Relaxed structures from a DFT study of AlMe2Cl adsorbed on Si(100)-(2×1), with one F on each dimer atom

They can include metastable forms and reference structures, such as a clean host or a free molecule. Learned potentials proposed many of the starting structures, and made any amorphous part.

A slab (AlC2ClF8H22Si56), relaxed in r2SCAN+rVV10 with the first 32 atoms held:
90
Lattice="10.8715 0 0 0 10.8715 0 0 0 31" pbc="T T F"
H 0.805 0.805 5.004
H 6.24 0.804 5
H 1.912 1.912 5.004
H 7.35 1.914 5
H 3.523 3.523 5.004
H 8.957 3.522 5
H 4.63 4.63 5.004
H 10.068 4.632 5
H 0.804 6.24 5
H 6.241 6.241 5.004
H 7.348 7.348 5.004
H 1.914 7.35 5
H 3.522 8.957 5
H 8.959 8.959 5.004
H 4.632 10.068 5
H 10.066 10.066 5.004
Si 0 0 5.927
Si 5.436 0 5.927
Si 2.718 2.718 5.927
Si 8.154 2.718 5.927
Si 0 5.436 5.927
Si 5.436 5.436 5.927
Si 2.718 8.154 5.927
Si 8.154 8.154 5.927
Si 4.077 1.359 7.286
Si 9.513 1.359 7.286
Si 1.359 4.077 7.286
Si 6.795 4.077 7.286
Si 4.077 6.795 7.286
Si 9.513 6.795 7.286
Si 1.359 9.513 7.286
Si 6.795 9.513 7.286
Si 8.14 0.015 8.642
Si 5.453 2.702 8.642
Si 10.854 2.74 8.643
Si 8.175 5.419 8.642
Si 2.695 5.457 8.644
Si 0.021 8.132 8.646
Si 5.415 8.171 8.641
Si 2.734 10.852 8.64
Si 1.357 1.357 9.93
Si 4.069 4.076 9.932
Si 6.798 6.798 9.93
Si 9.514 9.506 9.937
Si 6.8 1.362 10.057
Si 9.531 4.098 10.068
Si 1.352 6.788 10.078
Si 4.063 9.502 10.062
Si 2.702 2.725 11.261
Si 5.433 5.439 11.252
Si 8.165 8.138 11.268
Si 0.006 10.866 11.262
Si 8.171 2.731 11.431
Si 5.43 10.865 11.426
Si 0.002 5.449 11.501
Si 2.7 8.15 11.471
Si 9.574 1.327 12.705
Si 4.023 1.396 12.692
Si 6.767 4.14 12.698
Si 4.136 6.751 12.736
Si 6.837 9.464 12.692
Si 1.404 4.014 12.773
Si 9.465 6.867 12.788
Si 1.293 9.562 12.755
Si 2.235 0.496 13.924
Si 0.512 2.18 13.95
Si 4.993 3.17 13.878
Si 3.299 4.866 13.853
Si 7.635 5.942 13.94
Si 5.952 7.665 13.92
Si 8.61 10.422 13.889
Si 10.312 8.729 13.956
Cl 0.159 5.574 15.289
H 2.561 8.173 15.341
F 2.647 0.163 15.436
F 5.343 2.813 15.4
F 5.609 8.055 15.436
F 8.202 10.82 15.387
F 0.136 2.438 15.483
F 3.09 5.144 15.504
F 7.886 5.543 15.469
F 10.576 8.555 15.526
C 2.502 7.894 16.401
Al 1.812 6.097 16.647
H 3.511 7.994 16.809
H 1.881 8.651 16.883
H 1.583 3.981 18.043
C 1.797 5.031 18.258
H 2.752 5.076 18.788
H 1.028 5.374 18.956

A slab (AlC2ClF8H22Si56), relaxed in r2SCAN+rVV10 with the first 32 atoms held:
90
Lattice="10.8715 0 0 0 10.8715 0 0 0 31" pbc="T T F"
H 0.805 0.805 5.004
H 6.24 0.804 5
H 1.912 1.912 5.004
H 7.35 1.914 5
H 3.523 3.523 5.004
H 8.957 3.522 5
H 4.63 4.63 5.004
H 10.068 4.632 5
H 0.804 6.24 5
H 6.241 6.241 5.004
H 7.348 7.348 5.004
H 1.914 7.35 5
H 3.522 8.957 5
H 8.959 8.959 5.004
H 4.632 10.068 5
H 10.066 10.066 5.004
Si 0 0 5.927
Si 5.436 0 5.927
Si 2.718 2.718 5.927
Si 8.154 2.718 5.927
Si 0 5.436 5.927
Si 5.436 5.436 5.927
Si 2.718 8.154 5.927
Si 8.154 8.154 5.927
Si 4.077 1.359 7.286
Si 9.513 1.359 7.286
Si 1.359 4.077 7.286
Si 6.795 4.077 7.286
Si 4.077 6.795 7.286
Si 9.513 6.795 7.286
Si 1.359 9.513 7.286
Si 6.795 9.513 7.286
Si 8.139 0.015 8.643
Si 5.452 2.701 8.642
Si 10.854 2.739 8.642
Si 8.174 5.42 8.64
Si 2.697 5.459 8.645
Si 0.022 8.134 8.646
Si 5.414 8.172 8.643
Si 2.736 10.85 8.642
Si 1.356 1.356 9.93
Si 4.078 4.085 9.932
Si 6.797 6.797 9.929
Si 9.52 9.512 9.938
Si 6.792 1.354 10.057
Si 9.524 4.09 10.062
Si 1.367 6.802 10.078
Si 4.056 9.494 10.069
Si 2.716 2.72 11.252
Si 5.429 5.453 11.262
Si 8.159 8.148 11.261
Si 0.017 10.861 11.27
Si 8.161 2.724 11.427
Si 5.423 10.854 11.432
Si 0.004 5.454 11.47
Si 2.705 8.152 11.502
Si 9.562 1.317 12.694
Si 4.013 1.386 12.699
Si 1.403 4.018 12.735
Si 6.758 4.131 12.692
Si 6.828 9.451 12.706
Si 4.14 6.75 12.775
Si 9.463 6.861 12.753
Si 1.287 9.561 12.79
Si 2.211 0.519 13.942
Si 0.489 2.205 13.921
Si 4.983 3.162 13.878
Si 3.287 4.855 13.853
Si 7.659 5.919 13.925
Si 8.604 10.414 13.89
Si 5.974 7.641 13.951
Si 10.296 8.712 13.957
Cl 2.577 7.992 15.29
F 0.1 2.554 15.436
F 5.341 2.812 15.4
F 7.998 5.507 15.435
H 10.846 5.592 15.4
F 8.206 10.823 15.388
F 2.611 0.269 15.471
F 3.008 5.061 15.504
F 5.716 8.017 15.485
F 10.468 8.442 15.526
C 0.275 5.656 16.454
Al 2.077 6.342 16.662
H 0.18 4.65 16.869
H 10.4 6.283 16.945
H 4.221 6.581 18.014
C 3.178 6.359 18.251
H 3.151 5.401 18.777
H 2.844 7.122 18.959

A slab (AlC2ClF8H22Si56), relaxed in r2SCAN+rVV10 with the first 32 atoms held:
90
Lattice="10.8715 0 0 0 10.8715 0 0 0 31" pbc="T T F"
H 0.805 0.805 5.004
H 6.24 0.804 5
H 1.912 1.912 5.004
H 7.35 1.914 5
H 3.523 3.523 5.004
H 8.957 3.522 5
H 4.63 4.63 5.004
H 10.068 4.632 5
H 0.804 6.24 5
H 6.241 6.241 5.004
H 7.348 7.348 5.004
H 1.914 7.35 5
H 3.522 8.957 5
H 8.959 8.959 5.004
H 4.632 10.068 5
H 10.066 10.066 5.004
Si 0 0 5.927
Si 5.436 0 5.927
Si 2.718 2.718 5.927
Si 8.154 2.718 5.927
Si 0 5.436 5.927
Si 5.436 5.436 5.927
Si 2.718 8.154 5.927
Si 8.154 8.154 5.927
Si 4.077 1.359 7.286
Si 9.513 1.359 7.286
Si 1.359 4.077 7.286
Si 6.795 4.077 7.286
Si 4.077 6.795 7.286
Si 9.513 6.795 7.286
Si 1.359 9.513 7.286
Si 6.795 9.513 7.286
Si 8.132 0.021 8.646
Si 5.458 2.695 8.644
Si 10.852 2.734 8.64
Si 8.171 5.415 8.642
Si 2.702 5.453 8.642
Si 0.015 8.14 8.642
Si 5.419 8.175 8.642
Si 2.74 10.854 8.643
Si 1.357 1.357 9.93
Si 4.077 4.069 9.932
Si 6.798 6.797 9.93
Si 9.506 9.515 9.937
Si 6.789 1.353 10.078
Si 9.502 4.062 10.063
Si 1.362 6.8 10.056
Si 4.098 9.531 10.068
Si 10.866 0.006 11.263
Si 2.726 2.701 11.261
Si 5.44 5.433 11.253
Si 8.138 8.165 11.267
Si 10.866 5.429 11.425
Si 2.731 8.17 11.43
Si 5.45 0.003 11.5
Si 8.151 2.7 11.474
Si 1.397 4.023 12.691
Si 6.752 4.137 12.739
Si 4.14 6.767 12.698
Si 9.464 6.836 12.69
Si 1.327 9.574 12.704
Si 9.563 1.292 12.759
Si 4.016 1.404 12.773
Si 6.866 9.465 12.786
Si 2.182 0.511 13.949
Si 0.5 2.235 13.925
Si 4.866 3.299 13.855
Si 3.17 4.992 13.878
Si 7.665 5.956 13.919
Si 5.941 7.636 13.938
Si 10.424 8.608 13.887
Si 8.73 10.308 13.956
H 8.166 2.551 15.24
Cl 5.571 0.153 15.294
F 0.177 2.648 15.438
F 2.812 5.344 15.4
F 8.056 5.626 15.438
F 10.822 8.199 15.385
F 2.438 0.134 15.483
F 5.143 3.085 15.505
F 5.541 7.885 15.467
F 8.553 10.561 15.528
C 7.921 2.507 16.309
Al 6.135 1.815 16.623
H 8.032 3.522 16.7
H 8.694 1.895 16.775
H 4.077 1.593 18.105
C 5.133 1.812 18.275
H 5.196 2.773 18.793
H 5.508 1.052 18.966

A slab (AlC2ClF8H22Si56), relaxed in r2SCAN+rVV10 with the first 32 atoms held:
90
Lattice="10.8715 0 0 0 10.8715 0 0 0 31" pbc="T T F"
H 0.805 0.805 5.004
H 6.24 0.804 5
H 1.912 1.912 5.004
H 7.35 1.914 5
H 3.523 3.523 5.004
H 8.957 3.522 5
H 4.63 4.63 5.004
H 10.068 4.632 5
H 0.804 6.24 5
H 6.241 6.241 5.004
H 7.348 7.348 5.004
H 1.914 7.35 5
H 3.522 8.957 5
H 8.959 8.959 5.004
H 4.632 10.068 5
H 10.066 10.066 5.004
Si 0 0 5.927
Si 5.436 0 5.927
Si 2.718 2.718 5.927
Si 8.154 2.718 5.927
Si 0 5.436 5.927
Si 5.436 5.436 5.927
Si 2.718 8.154 5.927
Si 8.154 8.154 5.927
Si 4.077 1.359 7.286
Si 9.513 1.359 7.286
Si 1.359 4.077 7.286
Si 6.795 4.077 7.286
Si 4.077 6.795 7.286
Si 9.513 6.795 7.286
Si 1.359 9.513 7.286
Si 6.795 9.513 7.286
Si 8.135 0.021 8.641
Si 5.456 2.702 8.643
Si 10.854 2.733 8.64
Si 8.17 5.419 8.643
Si 2.703 5.459 8.645
Si 0.025 8.133 8.644
Si 5.408 8.174 8.642
Si 2.737 10.845 8.643
Si 1.36 1.351 9.928
Si 4.082 4.083 9.934
Si 6.777 6.79 9.928
Si 9.518 9.516 9.925
Si 6.792 1.357 10.066
Si 9.522 4.084 10.058
Si 1.373 6.805 10.076
Si 4.063 9.498 10.078
Si 2.714 2.722 11.241
Si 8.141 8.159 11.231
Si 5.42 5.45 11.284
Si 0.005 10.862 11.267
Si 8.163 2.72 11.441
Si 0.024 5.434 11.448
Si 2.72 8.149 11.512
Si 5.419 10.867 11.45
Si 9.59 1.332 12.712
Si 4.006 1.411 12.709
Si 1.421 4.008 12.719
Si 6.757 4.129 12.713
Si 9.457 6.847 12.677
Si 6.834 9.453 12.709
Si 4.129 6.732 12.81
Si 1.319 9.593 12.783
Si 10.292 8.702 13.825
Si 4.964 3.189 13.905
Si 3.236 4.863 13.939
Si 7.685 5.931 13.907
Si 8.617 10.421 13.892
Si 2.176 0.588 13.955
Si 0.46 2.28 13.988
Si 5.982 7.641 13.952
F 0.472 5.932 14.726
F 5.359 2.791 15.41
F 8.127 5.55 15.409
F 8.278 10.777 15.422
F 2.583 0.319 15.485
F 2.879 5.063 15.511
F 5.744 8.041 15.486
F 10.559 8.264 15.462
Cl 2.651 8.099 15.576
C 10.864 2.756 15.744
H 10.125 3.56 15.729
Al 0.93 6.909 16.025
H 10.445 1.901 16.278
H 0.874 3.11 16.282
C 0.476 6.381 17.813
H 10.341 5.957 17.855
H 1.169 5.622 18.184
H 0.514 7.22 18.51
